Relaxed point defects in RbF (Pm-3m)

Each is one defect in a periodic cell, named by the atoms that it adds and removes. Nearby atoms may have rearranged, and its site needn't be the most stable one. Unless it was free, the lattice is the bulk crystal's, which may come from another functional.

Ba in place of one Rb atom (BaF27Rb26, charge +1), relaxed in r2SCAN+rVV10:
54
Lattice="10.0343 0 0 0 10.0343 0 0 0 10.0343" pbc="T T T"
F 1.574 1.575 1.567
F 8.463 1.577 1.57
F 1.577 8.463 1.571
F 8.462 8.462 1.572
F 5.019 1.667 1.664
F 1.667 5.018 1.663
F 5.018 5.019 1.658
F 8.368 5.02 1.664
F 5.02 8.369 1.663
Rb 3.346 0.006 3.345
Rb 6.688 0 3.342
Rb 0.003 3.35 3.343
Rb 3.347 3.35 3.341
Rb 6.694 3.343 3.342
Rb 0.004 6.691 3.344
Rb 3.347 6.697 3.339
Rb 6.695 6.69 3.339
Rb 10.033 0.002 3.421
F 1.667 1.667 5.015
F 5.019 1.661 5.015
F 8.37 1.667 5.015
F 1.663 5.018 5.015
F 5.019 5.018 5.014
F 8.379 5.017 5.014
F 1.666 8.37 5.016
F 5.017 8.377 5.014
F 8.368 8.369 5.015
Rb 10.032 10.032 6.609
Rb 6.688 0.001 6.684
Rb 0.005 3.345 6.684
Rb 3.348 3.342 6.688
Rb 6.696 3.343 6.689
Rb -0.001 6.688 6.686
Rb 3.342 6.689 6.686
Rb 6.69 6.691 6.685
Rb 3.345 10.033 6.687
F 5.015 1.666 8.364
F 1.667 5.015 8.363
F 5.017 5.017 8.366
F 8.368 5.016 8.362
F 5.016 8.368 8.361
F 1.573 1.572 8.46
F 8.461 1.575 8.459
F 1.575 8.46 8.459
F 8.459 8.459 8.457
Rb 6.616 0.004 10.03
Rb 3.342 3.342 10.031
Rb 6.684 3.352 10.032
Rb 10.028 3.426 10.029
Rb 0.002 6.615 10.032
Rb 3.348 6.684 10.029
Rb 6.692 6.694 10.029
Rb 3.426 10.028 10.032
Ba 10.033 10.031 10.03
